Relaxed structures: Fm-3m Pt(100) on Pm-3m Cu3Au(100)

9 cells of Pt(100) on 5 of Cu3Au(100), with [01-1] along [012]; the film is strained by −0.2% and −0.2% in the plane and +0.4% along its normal. The learned potential PET-MAD placed the film on the substrate, for up to three pairs of terminations. DFT then relaxed up to 6 Å on each side of the interface, with the rest of the substrate held and the rest of the film rigid, and the same atoms of each slab alone.

The interface (Au20Cu60Pt54), relaxed in r2SCAN+rVV10:
134
Lattice="3.726 7.4519 0 -7.4519 3.726 0 0 0 38.4" pbc="T T F"
Au -3.728 3.723 6.781
Au -0.002 3.723 6.781
Au -3.728 7.449 6.781
Au -0.002 7.449 6.781
Au 3.724 7.449 6.781
Cu -1.863 1.86 6.919
Cu -5.588 5.586 6.919
Cu -1.863 5.586 6.919
Cu 1.864 5.586 6.919
Cu -1.863 9.312 6.919
Cu -3.723 1.861 8.64
Cu 0.003 1.861 8.64
Cu -5.589 3.723 8.64
Cu -1.863 3.723 8.64
Cu -3.723 5.587 8.64
Cu 0.003 5.587 8.64
Cu -5.589 7.449 8.64
Cu -1.863 7.449 8.64
Cu 1.863 7.449 8.64
Cu -3.723 9.313 8.64
Cu -1.864 1.862 10.49
Au -3.727 3.725 10.5
Au -0.001 3.726 10.5
Cu -5.59 5.588 10.49
Cu -1.864 5.588 10.49
Cu 1.862 5.588 10.49
Au -3.727 7.452 10.5
Au -0.001 7.452 10.5
Au 3.725 7.452 10.5
Cu -1.864 9.314 10.49
Cu -3.726 1.863 12.342
Cu 0 1.863 12.342
Cu -5.589 3.726 12.342
Cu -1.863 3.726 12.342
Cu 1.863 3.726 12.342
Cu -3.726 5.589 12.342
Cu 0 5.589 12.342
Cu -1.863 7.452 12.342
Cu 1.863 7.452 12.342
Cu -3.726 9.315 12.342
Au 0 0 14.205
Cu -1.863 1.863 14.205
Au -3.726 3.726 14.205
Au 0 3.726 14.205
Cu -5.589 5.589 14.205
Cu -1.863 5.589 14.205
Cu 1.863 5.589 14.205
Au -3.726 7.452 14.205
Au 0 7.452 14.205
Cu -1.863 9.315 14.205
Cu -3.717 1.895 16.091
Cu 0.001 1.863 16.093
Cu -5.555 3.717 16.091
Cu -1.895 3.733 16.091
Cu 1.845 3.718 16.076
Cu -3.734 5.555 16.09
Cu -0.007 5.608 16.077
Cu -1.862 7.452 16.093
Cu 1.882 7.46 16.077
Cu -3.718 9.296 16.077
Au -0.051 3.766 17.919
Cu 1.864 5.589 17.934
Au -3.765 7.399 17.919
Au 0.041 7.503 17.921
Au -3.672 11.137 17.92
Cu -1.843 1.886 17.956
Cu -5.606 5.564 17.954
Cu -1.886 5.607 17.954
Cu -1.838 9.295 17.955
Au -3.725 3.725 18.066
Cu 0.003 1.863 19.703
Cu 1.729 3.732 19.739
Cu 0.007 5.724 19.74
Cu -1.863 7.449 19.703
Cu 2.002 7.445 19.741
Cu -3.73 9.177 19.739
Cu -3.543 1.822 19.938
Cu -5.626 3.542 19.938
Cu -1.822 3.905 19.938
Cu -3.905 5.626 19.938
Pt -1.487 2.012 21.706
Pt -3.723 3.723 21.743
Pt 0.163 4.258 21.709
Pt -5.959 5.434 21.707
Pt -2.012 5.959 21.707
Pt 0.538 7.289 21.71
Pt -4.258 7.61 21.709
Pt -1.707 8.939 21.706
Pt -3.883 10.64 21.71
Pt 1.867 5.585 23.563
Pt -3.264 1.804 23.77
Pt -5.641 3.264 23.77
Pt -1.804 4.181 23.769
Pt -4.181 5.641 23.769
Pt -0.695 0.682 23.946
Pt 0.702 3.039 23.946
Pt -0.681 6.749 23.946
Pt -3.038 8.147 23.946
Pt -1.279 2.474 25.841
Pt -3.723 3.722 25.771
Pt 0.038 4.924 25.798
Pt -6.166 4.971 25.841
Pt -2.473 6.166 25.841
Pt 1.206 7.414 25.798
Pt -4.924 7.483 25.798
Pt -1.245 8.73 25.841
Pt -3.757 9.973 25.798
Pt -0.617 0.617 27.761
Pt -3.101 1.859 27.761
Pt -5.585 3.101 27.761
Pt 0.625 3.101 27.761
Pt -1.859 4.343 27.761
Pt -4.343 5.585 27.761
Pt 1.867 5.585 27.761
Pt -0.617 6.827 27.761
Pt -3.101 8.069 27.761
Pt -1.237 2.48 29.727
Pt -3.721 3.722 29.727
Pt -6.205 4.964 29.727
Pt 0.005 4.964 29.727
Pt -2.479 6.206 29.727
Pt -4.963 7.448 29.727
Pt 1.247 7.448 29.727
Pt -1.237 8.69 29.727
Pt -3.721 9.932 29.727
Pt -0.616 0.619 31.646
Pt -3.1 1.861 31.646
Pt -5.584 3.103 31.646
Pt 0.626 3.103 31.646
Pt -1.858 4.345 31.646
Pt -4.342 5.587 31.646
Pt 1.868 5.587 31.646
Pt -0.616 6.829 31.646
Pt -3.1 8.071 31.646

The strained slab of Fm-3m Pt(100) alone (Pt54), relaxed in r2SCAN+rVV10:
54
Lattice="3.726 7.4519 0 -7.4519 3.726 0 0 0 23.04" pbc="T T F"
Pt -1.234 2.476 6.661
Pt -3.718 3.718 6.661
Pt -6.202 4.96 6.661
Pt 0.008 4.96 6.661
Pt -2.476 6.202 6.661
Pt -4.961 7.444 6.661
Pt 1.25 7.444 6.661
Pt -1.234 8.686 6.661
Pt -3.718 9.927 6.661
Pt -0.613 0.613 8.594
Pt -3.097 1.855 8.594
Pt -5.581 3.097 8.594
Pt 0.629 3.097 8.594
Pt -1.855 4.339 8.594
Pt -4.339 5.581 8.594
Pt 1.871 5.581 8.594
Pt -0.613 6.823 8.594
Pt -3.097 8.065 8.594
Pt -1.235 2.475 10.549
Pt -3.719 3.717 10.549
Pt -6.203 4.959 10.549
Pt 0.007 4.959 10.549
Pt -2.477 6.201 10.549
Pt -4.961 7.443 10.549
Pt 1.249 7.443 10.549
Pt -1.235 8.685 10.549
Pt -3.719 9.927 10.549
Pt -0.614 0.612 12.501
Pt -3.098 1.853 12.501
Pt -5.582 3.095 12.501
Pt 0.628 3.095 12.501
Pt -1.856 4.337 12.501
Pt -4.34 5.579 12.501
Pt 1.87 5.579 12.501
Pt -0.614 6.821 12.501
Pt -3.098 8.063 12.501
Pt -1.234 2.475 14.468
Pt -3.718 3.717 14.468
Pt -6.202 4.959 14.468
Pt 0.008 4.959 14.468
Pt -2.476 6.201 14.468
Pt -4.96 7.443 14.468
Pt 1.25 7.443 14.468
Pt -1.234 8.685 14.468
Pt -3.718 9.927 14.468
Pt -0.613 0.613 16.386
Pt -3.097 1.855 16.386
Pt -5.581 3.097 16.386
Pt 0.629 3.097 16.386
Pt -1.855 4.339 16.386
Pt -4.339 5.581 16.386
Pt 1.871 5.581 16.386
Pt -0.613 6.823 16.386
Pt -3.097 8.065 16.386

The interface (Au20Cu60Pt54), relaxed in r2SCAN+rVV10:
134
Lattice="3.726 7.4519 0 -7.4519 3.726 0 0 0 38.4" pbc="T T F"
Cu -0.002 1.86 6.726
Cu -5.591 3.721 6.726
Cu -1.865 3.721 6.726
Cu 1.861 3.721 6.726
Cu -3.728 5.586 6.726
Cu -0.002 5.586 6.726
Cu -1.865 7.447 6.726
Cu 1.861 7.447 6.726
Cu -3.728 9.312 6.726
Cu -0.002 9.312 6.726
Au -0.001 0 8.531
Cu -1.865 1.862 8.523
Au -3.727 3.726 8.531
Au -0.001 3.726 8.531
Cu -5.591 5.588 8.523
Cu -1.865 5.588 8.523
Cu 1.861 5.588 8.523
Au -3.727 7.452 8.531
Au -0.001 7.452 8.531
Cu -1.865 9.314 8.523
Cu -0.009 1.862 10.391
Cu -5.59 3.724 10.391
Cu -1.865 3.724 10.391
Cu 1.861 3.724 10.391
Cu -3.735 5.588 10.391
Cu -0.009 5.588 10.391
Cu -1.865 7.45 10.391
Cu 1.861 7.45 10.391
Cu -3.735 9.314 10.391
Cu -0.009 9.314 10.391
Au 0 0 12.243
Cu -1.863 1.863 12.243
Au -3.726 3.726 12.243
Au 0 3.726 12.243
Cu -5.589 5.589 12.243
Cu -1.863 5.589 12.243
Cu 1.863 5.589 12.243
Au -3.726 7.452 12.243
Au 0 7.452 12.243
Cu -1.863 9.315 12.243
Cu -3.726 1.863 14.106
Cu 0 1.863 14.106
Cu -5.589 3.726 14.106
Cu -1.863 3.726 14.106
Cu 1.863 3.726 14.106
Cu -3.726 5.589 14.106
Cu 0 5.589 14.106
Cu -1.863 7.452 14.106
Cu 1.863 7.452 14.106
Cu -3.726 9.315 14.106
Cu -1.856 1.87 15.976
Au -7.435 3.742 15.986
Au -3.7 3.723 15.978
Au -0.027 3.734 15.977
Cu -5.59 5.589 16.003
Cu -1.871 5.588 15.981
Cu 1.862 5.603 15.984
Au -3.74 7.434 15.986
Au 0 7.455 15.991
Cu -1.859 9.303 15.976
Cu -3.692 1.864 17.841
Cu -5.521 3.693 17.815
Cu 1.794 3.753 17.81
Cu -0.045 5.6 17.834
Cu 1.91 7.545 17.842
Cu -3.709 9.306 17.804
Cu -0.018 1.929 17.889
Cu -3.717 5.53 17.891
Cu -1.908 7.378 17.86
Cu -1.865 3.729 17.955
Au -7.3 3.703 19.616
Cu -5.606 5.587 19.619
Cu 1.908 5.743 19.578
Au -3.898 7.463 19.634
Au 0.018 7.457 19.615
Cu -1.903 9.148 19.65
Au -3.769 3.575 19.777
Au 0.041 3.905 19.774
Cu -1.685 1.851 19.911
Cu -2.025 5.633 19.893
Pt 0.533 2.241 21.847
Pt -1.864 3.771 21.849
Pt -4.235 5.328 21.811
Pt -5.706 2.903 21.857
Pt 1.936 4.713 21.864
Pt -0.436 6.137 21.906
Pt 2.676 7.393 21.921
Pt -2.715 7.662 21.936
Pt 0.365 8.882 21.874
Pt -3.74 9.382 23.825
Pt -1.341 1.888 23.876
Pt -3.766 3.268 23.855
Pt 0.013 4.296 23.869
Pt -2.417 5.677 23.881
Pt -4.93 6.848 23.93
Pt -6.268 4.445 23.955
Pt 1.176 6.829 23.985
Pt -1.2 8.197 23.992
Pt 0.588 2.53 25.889
Pt -1.876 3.783 25.852
Pt -4.335 5.04 25.885
Pt 1.864 4.99 25.869
Pt -0.632 6.242 25.9
Pt -3.098 7.53 25.87
Pt 3.069 7.491 25.874
Pt 0.607 8.779 25.901
Pt -1.888 10.028 25.874
Pt -1.254 1.921 27.824
Pt -3.738 3.163 27.824
Pt -6.222 4.405 27.824
Pt -0.012 4.405 27.824
Pt -2.496 5.647 27.824
Pt -4.98 6.889 27.824
Pt 1.23 6.889 27.824
Pt -1.254 8.131 27.824
Pt -3.738 9.373 27.824
Pt 0.61 2.542 29.79
Pt -1.874 3.784 29.79
Pt -4.358 5.026 29.79
Pt 1.852 5.026 29.79
Pt -0.632 6.268 29.79
Pt -3.116 7.51 29.79
Pt 3.094 7.51 29.79
Pt 0.61 8.752 29.79
Pt -1.874 9.994 29.79
Pt -1.253 1.923 31.709
Pt -3.737 3.165 31.709
Pt -6.221 4.407 31.709
Pt -0.011 4.407 31.709
Pt -2.495 5.649 31.709
Pt -4.979 6.891 31.709
Pt 1.231 6.891 31.709
Pt -1.253 8.133 31.709
Pt -3.737 9.374 31.709
